Relaxed structures from a DFT study of an O vacancy holding one H in amorphous InGaZnO4

They can include metastable forms and reference structures, such as a clean host or a free molecule. Learned potentials proposed many of the starting structures, and made any amorphous part.

A periodic cell (Ga24HIn24O95Zn24, charge -1), relaxed in HSE06:
168
Lattice="12.747 0 0 0 12.747 0 0 0 12.747" pbc="T T T"
O 2.312 9.702 0.008
In 7.084 10.014 0.046
O 2.939 4.491 0.052
In 9.609 1.66 0.162
O 3.863 7.322 0.15
O 10.364 3.566 0.262
O 10.507 6.877 0.315
O 11.094 0.177 0.547
Zn 5.378 1.639 0.567
O 6.991 5.202 0.562
Ga 10.028 11.246 0.606
In 3.269 11.598 0.597
O 9.125 9.472 0.703
In 0.071 3.3 0.789
O 1.114 6.729 1.148
O 1.327 12.535 1.125
O 11.998 10.436 1.291
Zn 7.152 6.875 1.428
Zn 3.408 8.789 1.405
O 3.78 0.695 1.485
In 7.402 0.075 1.789
Zn 3.429 3.883 1.783
O 8.713 1.739 2.052
O 1.738 2.93 2.083
O 5.119 3.042 2.073
Zn 10.082 3.995 2.133
Zn 6.613 4.209 2.124
Ga 10.327 6.971 2.132
Zn 12.289 12.352 2.143
O 6.779 9.816 2.193
Ga 2.091 1.102 2.306
O 11.599 2.726 2.4
O 3.795 10.465 2.414
O 9.262 11.541 2.443
O 11.272 5.519 2.689
O 8.528 7.192 2.709
In 8.763 9.415 2.834
O 8.357 4.336 3.041
O 3.373 7.728 3.01
O 10.811 8.5 2.996
Ga 12.213 9.636 2.99
Zn 5.069 1.36 3.179
O 6.151 6.007 3.171
In 1.453 6.89 3.162
Ga 5.477 10.516 3.257
O 0.549 0.859 3.44
O 3.017 5.107 3.396
O 1.052 8.96 3.631
Ga 4.435 6.378 3.667
O 6.018 12.246 3.663
O 11.827 11.224 3.842
O 3.194 1.5 3.943
Ga 11.933 2.205 4.125
In 8.475 2.446 4.076
Zn 2.882 9.764 4.146
Ga 7.984 5.894 4.201
In 2.347 3.399 4.527
In 9.883 11.822 4.517
O 6.382 2.03 4.686
In 11.385 5.292 4.744
O 4.979 9.514 4.708
O 8.421 0.492 4.831
O 10.299 3.352 4.844
O 8.92 9.866 4.836
O 0.484 6.395 4.915
Zn 0.302 12.342 4.894
O 0.329 3.471 5.021
O 9.642 6.394 5.027
O 2.297 11.531 5.035
O 11.249 0.815 5.129
Ga 6.641 0.196 5.347
Ga 3.181 0.363 5.411
O 4.444 6.839 5.428
O 7.548 4.549 5.547
Zn 5.854 3.559 5.762
O 7.297 7.237 5.819
Ga 5.665 8.209 5.812
O 3.941 3.582 5.854
In 9.47 8.222 6.038
O 4.829 0.01 6.06
O 11.539 8.946 6.102
In 0.53 7.913 6.304
O 2.211 1.364 6.617
Zn 3.722 5.504 6.576
Zn 9.586 3.835 6.669
O 2.199 9.072 6.702
O 10.087 11.717 6.704
O 0.146 12.029 6.803
O 11.469 4.93 6.872
Zn 1.821 10.915 6.86
Ga 0.235 3.838 7.01
O 1.955 4.506 7.126
Ga 7.273 5.702 7.073
Zn 11.636 10.565 7.077
O 7.079 12.19 7.106
In 10.852 0.876 7.251
O 5.596 4.938 7.378
O 5.488 8.848 7.513
O 12.531 2.149 7.59
O 9.338 2.165 7.687
Ga 8.588 11.362 7.72
O 8.454 9.506 7.771
In 3.201 2.841 7.868
O 10.134 7.214 7.939
Ga 1.007 0.64 7.961
O 8.617 4.802 8.064
In 5.203 12.386 8.05
O 3.378 6.752 8.184
O 0.318 7.172 8.329
In 3.605 8.852 8.344
O 4.742 1.63 8.509
Ga 11.565 5.985 8.481
O 2.148 11.97 8.451
O 6.983 6.799 8.784
Zn 10.005 8.933 8.886
O 0.13 4.501 8.992
O 11.63 9.981 8.985
In 6.871 8.876 9.148
O 4.492 10.775 9.141
O 11.915 0.331 9.199
In 1.825 5.678 9.156
In 5.07 5.878 9.155
O 1.798 1.85 9.324
O 9.347 11.812 9.339
O 3.494 4.323 9.472
In 8.794 2.864 9.572
In 8.872 6.265 9.598
Zn 0.215 8.62 9.717
O 2.07 9.427 9.754
In 12.608 2.519 9.884
O 6.733 3.237 10.013
Ga 11.2 11.533 10.024
Ga 5.603 1.839 10.127
Ga 2.006 11.273 10.127
O 6.147 0.069 10.163
O 10.888 6.035 10.228
O 10.756 3.135 10.291
O 4.796 7.993 10.281
O 8.885 8.248 10.345
O 6.889 10.313 10.62
Ga 5.221 11.276 10.779
Zn 8.123 12.325 10.774
O 8.7 4.707 11.009
O 1.954 6.733 10.982
Zn 2.566 1.379 11.091
O 8.7 1.423 11.116
O 0.383 11.425 11.052
O 5.51 5.402 11.158
O 3.149 12.226 11.226
Zn 3.992 4.022 11.316
Zn 2.931 8.486 11.281
O 4.373 2.116 11.523
Ga 10.697 4.581 11.463
O 12.32 8.403 11.541
O 10.567 10.725 11.579
Ga 7.045 4.232 11.749
O 0.686 1.964 11.867
Ga 5.377 7.134 11.851
In 10.206 8.601 11.899
O 12.525 4.775 12.139
Zn 0.114 0.152 12.308
H 6.706 2.808 12.536
Zn 12.408 6.675 12.504
Zn 0.348 9.96 12.511
O 5.097 10.831 12.536
Ga 2.371 6.178 12.685
O 6.715 7.966 12.675
O 8.258 11.893 12.73

A periodic cell (Ga24HIn24O95Zn24, charge +1), relaxed in r2SCAN:
168
Lattice="12.747 0 0 0 12.747 0 0 0 12.747" pbc="T T T"
O 2.282 9.718 0.019
In 9.503 1.598 0.104
O 3.013 4.577 0.057
O 3.836 7.431 0.127
O 6.724 7.924 0.117
In 7.115 10.033 0.087
O 8.255 11.963 0.125
O 10.531 6.78 0.22
O 10.363 3.511 0.251
Zn 4.509 1.919 0.416
O 11.079 0.2 0.542
O 7.056 4.761 0.616
Ga 10.09 11.232 0.59
In 3.208 11.569 0.611
O 9.143 9.46 0.684
In 12.695 3.264 0.786
O 1.128 6.8 1.138
O 1.317 12.586 1.13
O 12.048 10.441 1.307
Zn 7.082 6.52 1.422
Zn 3.349 8.798 1.453
O 3.796 0.619 1.574
O 8.048 1.729 1.595
O 5.003 3.064 1.812
O 1.701 2.924 1.929
Zn 3.326 4.034 1.864
Zn 6.959 3.393 1.964
Zn 10.073 3.923 2.15
Ga 10.385 6.871 2.05
Zn 12.277 12.348 2.17
Ga 2.035 1.148 2.347
O 6.945 10.303 2.256
In 7.748 12.532 2.291
O 11.473 2.579 2.421
O 3.761 10.472 2.441
O 9.569 11.451 2.464
O 11.337 5.424 2.631
O 8.569 7.107 2.565
In 8.857 9.297 2.805
O 10.895 8.408 2.922
O 3.387 7.72 3.033
Ga 12.263 9.601 3
Zn 5.025 1.506 3.127
O 8.415 4.221 3.069
O 6.207 6.108 3.166
In 1.469 6.841 3.171
Ga 5.425 10.649 3.259
O 0.531 0.875 3.475
O 3.036 5.109 3.493
H 6.448 2.336 3.615
O 5.929 12.452 3.579
Ga 4.502 6.402 3.689
O 1.062 8.909 3.768
O 3.191 1.612 3.934
O 11.932 11.182 3.887
Ga 7.961 5.867 4.11
Ga 11.89 2.188 4.167
Zn 2.918 9.712 4.27
O 8.34 0.375 4.372
In 8.352 2.645 4.562
In 9.988 11.771 4.578
In 11.382 5.3 4.718
O 5.031 9.588 4.692
In 2.362 3.463 4.764
O 8.94 9.85 4.785
O 0.493 6.354 4.922
Zn 0.373 12.334 4.902
O 10.323 3.356 4.967
O 0.287 3.482 5.007
O 9.627 6.401 4.952
O 2.327 11.584 5.021
O 11.206 0.789 5.158
Ga 6.699 0.208 5.432
Ga 3.218 0.415 5.374
O 4.508 6.912 5.442
O 7.489 4.617 5.497
O 7.348 7.317 5.841
Ga 5.734 8.289 5.809
O 4.079 3.588 5.93
O 7.014 1.932 6.011
In 9.47 8.216 6.026
O 4.851 12.742 6.024
O 11.534 8.995 6.061
Zn 5.946 3.431 6.223
In 0.57 8.005 6.161
O 2.249 1.449 6.568
Zn 3.838 5.542 6.565
O 2.278 9.162 6.571
O 10.098 11.711 6.723
Zn 9.781 3.881 6.836
O 0.165 12.088 6.826
O 11.489 5.001 6.883
Zn 1.857 10.985 6.865
Ga 0.243 3.89 6.997
O 1.991 4.514 6.971
Ga 7.31 5.764 7.03
Zn 11.693 10.577 7.074
O 7.083 12.024 7.076
In 10.902 0.857 7.302
O 5.652 5 7.462
O 5.528 8.938 7.507
O 12.549 2.197 7.583
O 9.425 2.187 7.729
O 8.503 9.487 7.76
Ga 8.62 11.335 7.751
Ga 1.06 0.725 7.922
In 3.243 2.907 7.889
O 10.186 7.256 7.914
In 5.232 12.42 8.037
O 8.599 4.801 8.068
O 3.405 6.855 8.127
O 0.38 7.263 8.259
In 3.624 8.962 8.287
O 2.212 12.059 8.438
O 4.848 1.715 8.464
Ga 11.645 6.07 8.474
O 7.035 6.875 8.763
O 0.202 4.56 8.947
Zn 10.058 8.986 8.88
O 11.676 10.031 8.979
In 1.858 5.79 9.094
O 11.925 0.387 9.237
In 5.097 6.075 9.152
In 6.915 8.953 9.15
O 4.514 10.826 9.167
O 1.819 1.937 9.277
O 3.54 4.452 9.416
O 9.366 11.785 9.367
In 8.952 6.347 9.516
In 8.815 2.891 9.576
Zn 0.234 8.66 9.684
O 2.083 9.489 9.716
In 12.583 2.581 9.866
Ga 11.233 11.569 10.041
Ga 5.607 1.855 10.122
Ga 2.016 11.332 10.109
O 6.137 0.103 10.198
O 10.969 6.135 10.22
O 6.746 3.247 10.295
O 10.748 3.272 10.267
O 4.846 8.12 10.267
O 8.889 8.315 10.324
O 6.926 10.378 10.68
Ga 5.216 11.312 10.818
Zn 8.125 12.264 10.812
Zn 2.442 1.382 11.031
O 8.689 1.378 11.011
O 8.755 4.859 10.988
O 1.968 6.788 10.958
O 0.396 11.458 11.049
Zn 3.956 4.199 11.247
O 5.543 5.58 11.183
O 3.152 12.284 11.247
Zn 2.887 8.556 11.266
O 4.244 2.237 11.36
Ga 10.706 4.681 11.503
O 12.352 8.429 11.516
Ga 7.077 4.528 11.61
O 10.584 10.724 11.58
O 0.651 1.971 11.815
Ga 5.368 7.334 11.871
In 10.23 8.57 11.876
O 12.536 4.784 12.135
Zn 0.086 0.177 12.315
Zn 12.472 6.692 12.431
Zn 0.333 9.983 12.495
O 5.107 10.867 12.584
Ga 2.379 6.24 12.673

A periodic cell (Ga24HIn24O95Zn24, charge +1), relaxed in HSE06:
168
Lattice="12.747 0 0 0 12.747 0 0 0 12.747" pbc="T T T"
O 2.271 9.723 0.033
In 9.502 1.604 0.11
O 3.068 4.597 0.066
O 3.826 7.443 0.101
O 6.696 7.934 0.125
In 7.104 10.032 0.091
O 8.235 11.946 0.126
O 10.352 3.504 0.245
O 10.531 6.817 0.241
Zn 4.504 1.891 0.424
O 11.061 0.207 0.544
O 7.051 4.771 0.603
Ga 10.078 11.237 0.586
In 3.204 11.563 0.599
O 9.131 9.469 0.685
In 12.699 3.246 0.765
O 1.31 12.576 1.128
O 1.132 6.763 1.155
O 12.021 10.455 1.296
Zn 7.077 6.528 1.426
Zn 3.355 8.792 1.452
O 3.781 0.595 1.579
O 8.036 1.713 1.575
O 5.009 3.039 1.811
O 1.715 2.892 1.851
Zn 6.963 3.393 1.945
Zn 3.328 4.018 1.872
Zn 10.091 3.941 2.146
Ga 10.373 6.897 2.065
Zn 12.269 12.355 2.164
Ga 2.031 1.142 2.337
O 6.948 10.302 2.257
In 7.75 12.536 2.293
O 11.499 2.606 2.416
O 3.786 10.467 2.427
O 9.557 11.46 2.464
O 8.562 7.124 2.574
O 11.309 5.451 2.656
In 8.856 9.313 2.804
O 10.887 8.434 2.922
O 3.399 7.675 3.003
Ga 12.257 9.619 2.982
Zn 5.019 1.5 3.133
O 8.417 4.212 3.066
O 6.21 6.104 3.175
In 1.475 6.868 3.178
Ga 5.439 10.645 3.266
O 0.533 0.882 3.467
O 3.044 5.08 3.514
H 6.461 2.327 3.633
O 5.945 12.446 3.58
Ga 4.502 6.379 3.696
O 1.09 8.945 3.669
O 3.182 1.624 3.94
O 11.923 11.191 3.88
Ga 7.963 5.861 4.101
Ga 11.904 2.204 4.16
Zn 2.898 9.769 4.213
O 8.348 0.386 4.365
In 8.36 2.654 4.555
In 9.988 11.782 4.571
In 11.372 5.32 4.728
O 5.025 9.584 4.689
In 2.382 3.467 4.807
O 8.965 9.854 4.78
O 0.473 6.406 4.912
Zn 0.369 12.342 4.891
O 10.323 3.371 4.966
O 0.305 3.484 5.005
O 9.619 6.413 4.955
O 2.339 11.595 5.026
O 11.204 0.807 5.147
Ga 6.712 0.228 5.428
Ga 3.227 0.427 5.378
O 4.505 6.901 5.442
O 7.496 4.632 5.498
Ga 5.717 8.285 5.813
O 7.343 7.338 5.864
O 4.863 0.018 6.023
O 7.041 1.946 6.008
O 4.094 3.57 5.969
In 9.476 8.221 6.02
O 11.546 8.987 6.084
Zn 5.968 3.447 6.227
In 0.558 7.98 6.233
O 2.259 1.442 6.58
Zn 3.848 5.539 6.586
O 2.236 9.152 6.631
O 10.094 11.734 6.713
Zn 9.777 3.891 6.841
O 0.165 12.088 6.807
O 11.503 5.001 6.88
Zn 1.854 10.987 6.859
Ga 0.249 3.884 6.992
O 1.996 4.492 6.954
Ga 7.319 5.784 7.029
Zn 11.679 10.59 7.072
O 7.089 12.033 7.069
In 10.902 0.871 7.284
O 5.665 5.024 7.47
O 5.508 8.92 7.518
O 12.552 2.192 7.573
O 9.445 2.2 7.748
Ga 8.623 11.341 7.744
O 8.506 9.496 7.757
Ga 1.054 0.716 7.915
In 3.245 2.895 7.903
O 10.192 7.249 7.911
In 5.248 12.427 8.028
O 8.6 4.821 8.062
O 3.391 6.846 8.147
O 0.376 7.245 8.289
In 3.615 8.954 8.306
O 2.178 12.047 8.447
O 4.84 1.698 8.488
Ga 11.645 6.054 8.479
O 7.043 6.882 8.785
O 0.217 4.547 8.939
Zn 10.058 8.973 8.875
O 11.67 10.03 8.975
In 1.859 5.777 9.123
In 5.101 6.091 9.148
In 6.926 8.944 9.13
O 4.511 10.847 9.148
O 11.915 0.378 9.212
O 1.812 1.934 9.267
O 3.541 4.45 9.414
O 9.359 11.78 9.361
In 8.96 6.343 9.517
In 8.828 2.876 9.592
Zn 0.228 8.668 9.698
O 2.086 9.49 9.734
In 12.58 2.56 9.844
Ga 11.222 11.565 10.03
Ga 5.61 1.837 10.137
Ga 1.998 11.332 10.116
O 6.149 0.09 10.202
O 10.965 6.104 10.212
O 6.764 3.212 10.324
O 10.76 3.255 10.261
O 4.833 8.109 10.258
O 8.917 8.299 10.329
O 6.919 10.338 10.671
Ga 5.237 11.288 10.795
Zn 8.135 12.264 10.819
Zn 2.437 1.384 11.021
O 8.722 1.369 11.017
O 8.761 4.843 10.971
O 1.949 6.769 10.976
O 0.374 11.458 11.043
Zn 3.979 4.194 11.245
O 5.559 5.585 11.163
Zn 2.864 8.545 11.281
O 3.118 12.285 11.255
O 4.247 2.229 11.367
Ga 10.716 4.656 11.49
O 12.338 8.431 11.525
Ga 7.087 4.531 11.601
O 10.568 10.735 11.575
O 0.628 1.964 11.793
Ga 5.363 7.334 11.858
In 10.225 8.585 11.888
O 12.52 4.781 12.156
Zn 0.077 0.172 12.317
Zn 12.459 6.693 12.461
Zn 0.323 9.989 12.497
O 5.102 10.872 12.56
Ga 2.384 6.232 12.686

A periodic cell (Ga24HIn24O95Zn24, charge +1), relaxed in r2SCAN:
168
Lattice="12.747 0 0 0 12.747 0 0 0 12.747" pbc="T T T"
O 2.265 9.716 0.004
O 3.091 4.576 0.109
O 3.832 7.445 0.115
O 6.707 7.918 0.105
In 7.157 10.019 0.071
O 8.342 11.964 0.064
In 9.601 1.658 0.19
O 10.566 6.807 0.239
O 10.386 3.589 0.262
O 11.112 0.212 0.567
Zn 5.544 0.453 0.56
O 6.972 4.803 0.57
Ga 10.118 11.231 0.605
In 3.106 11.568 0.637
O 9.168 9.463 0.689
In 0.012 3.303 0.78
H 5.037 2.671 1.115
O 1.15 6.782 1.139
O 1.287 12.606 1.141
O 12.028 10.454 1.306
O 3.79 0.637 1.546
Zn 7.059 6.551 1.451
Zn 3.286 8.764 1.456
Zn 7.138 3.448 1.85
Zn 3.346 3.99 1.886
O 8.411 1.881 1.978
O 1.707 2.952 1.996
O 5.136 3.057 2.005
Ga 10.383 6.924 2.064
Zn 10.151 4.027 2.152
O 6.901 10.153 2.211
Zn 12.284 12.377 2.182
In 7.655 12.59 2.162
Ga 2.074 1.165 2.332
O 11.521 2.637 2.408
O 3.737 10.432 2.418
O 9.469 11.494 2.469
O 8.561 7.129 2.578
O 11.387 5.508 2.662
In 8.819 9.319 2.816
O 8.439 4.33 3.049
O 3.364 7.69 3.033
O 10.865 8.454 2.955
Ga 12.252 9.62 3.003
Zn 5.019 1.35 3.141
O 6.203 6.079 3.203
In 1.444 6.823 3.177
Ga 5.416 10.54 3.227
O 0.557 0.891 3.485
O 3.047 5.078 3.503
O 5.906 12.308 3.632
Ga 4.482 6.385 3.692
O 1.05 8.911 3.743
O 3.199 1.603 3.942
O 11.91 11.21 3.873
Ga 11.933 2.195 4.149
In 8.524 2.493 4.222
Ga 7.975 5.889 4.151
Zn 2.9 9.701 4.282
O 8.346 0.365 4.485
In 9.964 11.763 4.582
O 6.424 2.056 4.672
In 11.398 5.31 4.745
O 5.001 9.525 4.684
In 2.343 3.439 4.767
O 8.916 9.852 4.809
O 10.324 3.354 4.91
Zn 0.358 12.347 4.91
O 0.279 3.498 5.032
O 0.51 6.357 4.954
O 9.642 6.41 4.971
O 2.321 11.584 5.026
O 11.199 0.812 5.142
Ga 6.617 0.224 5.322
Ga 3.195 0.42 5.391
O 4.481 6.874 5.448
O 7.593 4.553 5.558
Zn 5.917 3.586 5.781
O 7.335 7.266 5.836
Ga 5.711 8.238 5.808
O 4.048 3.582 5.939
In 9.469 8.228 6.032
O 4.835 0.062 6.062
O 11.533 9.021 6.061
In 0.558 8.011 6.186
O 2.239 1.469 6.582
Zn 3.778 5.534 6.585
O 2.272 9.159 6.566
Zn 9.629 3.887 6.726
O 10.086 11.743 6.743
O 0.16 12.104 6.832
O 11.441 4.979 6.894
Zn 1.845 10.982 6.864
Ga 0.225 3.897 7.031
O 1.983 4.5 7.028
Ga 7.29 5.74 7.08
Zn 11.675 10.605 7.081
O 7.121 12.309 7.073
In 10.879 0.908 7.292
O 5.629 4.982 7.426
O 5.501 8.918 7.489
O 12.547 2.197 7.609
O 9.305 2.177 7.67
O 8.414 9.582 7.784
Ga 8.578 11.432 7.757
Ga 1.066 0.734 7.94
In 3.272 2.901 7.923
O 10.15 7.307 7.921
O 8.614 4.818 8.105
O 3.371 6.83 8.148
In 5.235 12.458 8.058
O 0.354 7.256 8.262
In 3.607 8.942 8.291
O 2.216 12.056 8.426
Ga 11.609 6.076 8.459
O 4.841 1.711 8.554
O 7.005 6.872 8.78
Zn 9.983 9.051 8.879
O 0.171 4.561 8.962
O 11.633 10.052 8.98
In 1.841 5.759 9.136
O 4.545 10.826 9.146
O 11.882 0.406 9.247
In 5.067 6.011 9.15
In 6.844 8.957 9.157
O 1.844 1.904 9.332
O 9.315 11.841 9.401
O 3.526 4.415 9.497
In 8.933 6.383 9.537
In 8.824 2.919 9.572
Zn 0.198 8.675 9.657
O 2.06 9.492 9.7
In 12.623 2.58 9.903
Ga 11.205 11.592 10.043
Ga 2.007 11.34 10.096
O 6.196 0.102 10.205
Ga 5.605 1.856 10.229
O 6.748 3.275 10.236
O 10.956 6.154 10.212
O 10.764 3.256 10.27
O 4.79 8.105 10.256
O 8.866 8.349 10.341
O 6.786 10.296 10.746
Ga 5.176 11.363 10.819
Zn 8.139 12.392 10.852
O 8.765 4.881 10.999
O 1.935 6.766 10.989
O 0.402 11.486 11.043
Zn 2.587 1.436 11.131
O 8.656 1.513 11.147
O 5.529 5.575 11.171
Zn 2.846 8.531 11.248
O 3.18 12.232 11.231
Zn 4.022 4.045 11.324
Ga 10.727 4.693 11.479
O 12.359 8.435 11.499
O 4.384 2.144 11.593
Ga 7.071 4.535 11.563
O 10.629 10.725 11.588
Ga 5.358 7.321 11.849
O 0.704 1.995 11.852
In 10.243 8.573 11.87
O 12.568 4.793 12.104
Zn 0.101 0.207 12.298
Zn 12.505 6.705 12.423
Zn 0.296 10.009 12.467
Ga 2.413 6.211 12.684
O 5.209 11.267 12.681

A periodic cell (Ga24HIn24O95Zn24, charge +1), relaxed in HSE06:
168
Lattice="12.747 0 0 0 12.747 0 0 0 12.747" pbc="T T T"
O 2.234 9.725 0.026
O 8.336 11.928 0.044
O 3.188 4.638 0.146
O 3.822 7.498 0.067
O 6.692 7.918 0.106
In 7.159 10.009 0.075
In 9.612 1.673 0.192
O 10.389 3.59 0.252
O 10.573 6.834 0.254
O 11.093 0.22 0.563
O 6.99 4.806 0.562
Ga 10.106 11.232 0.594
In 3.079 11.563 0.625
Zn 5.562 0.321 0.65
O 9.168 9.463 0.691
In 0.006 3.288 0.753
H 5.027 2.618 1.111
O 1.277 12.606 1.133
O 1.146 6.744 1.157
O 12.004 10.474 1.297
Zn 7.062 6.553 1.455
Zn 3.301 8.773 1.461
O 3.78 0.593 1.569
O 1.717 2.915 1.892
Zn 7.125 3.461 1.857
Zn 3.344 3.962 1.902
O 8.438 1.897 1.97
O 5.145 3.01 1.99
Zn 10.155 4.033 2.145
Ga 10.378 6.941 2.072
O 6.895 10.106 2.215
Zn 12.274 12.386 2.173
In 7.668 12.613 2.162
Ga 2.072 1.162 2.324
O 11.539 2.654 2.398
O 3.756 10.433 2.414
O 9.451 11.5 2.463
O 8.561 7.138 2.587
O 11.354 5.519 2.68
In 8.819 9.325 2.812
O 10.867 8.472 2.95
O 3.386 7.603 2.964
Ga 12.253 9.636 2.982
O 8.436 4.319 3.06
Zn 5.021 1.327 3.155
O 6.212 6.06 3.213
In 1.454 6.856 3.183
Ga 5.434 10.527 3.239
O 0.559 0.897 3.474
O 3.066 5.02 3.542
O 1.095 8.954 3.634
Ga 4.486 6.339 3.697
O 5.907 12.283 3.679
O 3.193 1.623 3.949
O 11.904 11.216 3.866
Ga 11.947 2.209 4.137
In 8.546 2.477 4.198
Ga 7.976 5.879 4.154
Zn 2.88 9.786 4.231
O 8.357 0.366 4.479
In 9.964 11.765 4.571
O 6.459 2.056 4.679
In 11.393 5.32 4.746
O 4.974 9.508 4.678
In 2.369 3.442 4.847
O 8.949 9.847 4.801
O 10.319 3.36 4.904
O 0.486 6.415 4.935
Zn 0.349 12.361 4.9
O 0.291 3.503 5.02
O 9.636 6.413 4.976
O 2.329 11.607 5.034
O 11.198 0.827 5.126
Ga 6.626 0.229 5.328
Ga 3.206 0.44 5.399
O 4.472 6.857 5.442
O 7.597 4.574 5.579
Zn 5.947 3.573 5.804
O 7.327 7.286 5.849
Ga 5.686 8.228 5.808
O 4.085 3.553 6.001
In 9.484 8.226 6.02
O 4.839 0.094 6.082
O 11.55 9.013 6.077
In 0.55 7.987 6.255
O 2.24 1.472 6.589
Zn 3.798 5.527 6.611
O 2.227 9.157 6.624
Zn 9.602 3.901 6.717
O 10.08 11.765 6.731
O 0.158 12.106 6.814
O 11.452 4.983 6.884
Zn 1.84 10.992 6.86
Ga 0.225 3.893 7.021
O 1.987 4.468 6.982
Ga 7.294 5.769 7.089
Zn 11.66 10.618 7.073
O 7.121 12.316 7.078
In 10.873 0.925 7.27
O 5.637 5.022 7.449
O 5.475 8.901 7.493
O 12.541 2.196 7.594
O 9.314 2.19 7.683
O 8.408 9.598 7.788
Ga 8.582 11.441 7.754
Ga 1.053 0.731 7.931
In 3.272 2.892 7.948
O 10.151 7.306 7.912
O 8.612 4.836 8.11
In 5.246 12.475 8.064
O 3.345 6.825 8.163
O 0.347 7.243 8.289
In 3.595 8.935 8.306
O 2.187 12.054 8.432
Ga 11.604 6.064 8.454
O 4.839 1.704 8.581
O 7.018 6.889 8.795
O 0.192 4.553 8.943
Zn 9.974 9.045 8.873
O 11.624 10.054 8.969
In 6.843 8.956 9.134
O 4.543 10.851 9.134
O 11.876 0.401 9.218
In 1.837 5.758 9.171
In 5.065 6.043 9.151
O 1.831 1.906 9.318
O 9.315 11.842 9.396
O 3.517 4.429 9.491
In 8.94 6.386 9.539
In 8.832 2.918 9.581
Zn 0.188 8.69 9.664
O 2.065 9.496 9.717
In 12.616 2.568 9.878
Ga 11.198 11.591 10.027
Ga 1.997 11.346 10.099
O 6.198 0.099 10.233
O 10.956 6.132 10.196
O 4.79 8.09 10.23
Ga 5.599 1.85 10.254
O 6.769 3.245 10.273
O 10.773 3.255 10.25
O 8.896 8.337 10.349
O 6.769 10.253 10.744
Ga 5.191 11.344 10.808
Zn 8.154 12.404 10.856
O 8.772 4.878 10.987
O 1.918 6.748 11.016
O 0.389 11.492 11.032
Zn 2.576 1.436 11.119
O 8.699 1.512 11.15
O 5.55 5.588 11.153
O 3.155 12.235 11.239
Zn 4.026 4.07 11.324
Zn 2.808 8.53 11.268
Ga 10.737 4.678 11.462
O 12.351 8.435 11.502
O 4.351 2.174 11.568
Ga 7.081 4.545 11.558
O 10.636 10.726 11.582
O 0.672 1.99 11.821
Ga 5.359 7.334 11.829
In 10.246 8.581 11.88
O 12.559 4.789 12.107
Zn 0.087 0.206 12.294
Zn 12.502 6.701 12.439
Zn 0.272 10.021 12.46
Ga 2.429 6.226 12.713
O 5.176 11.214 12.66
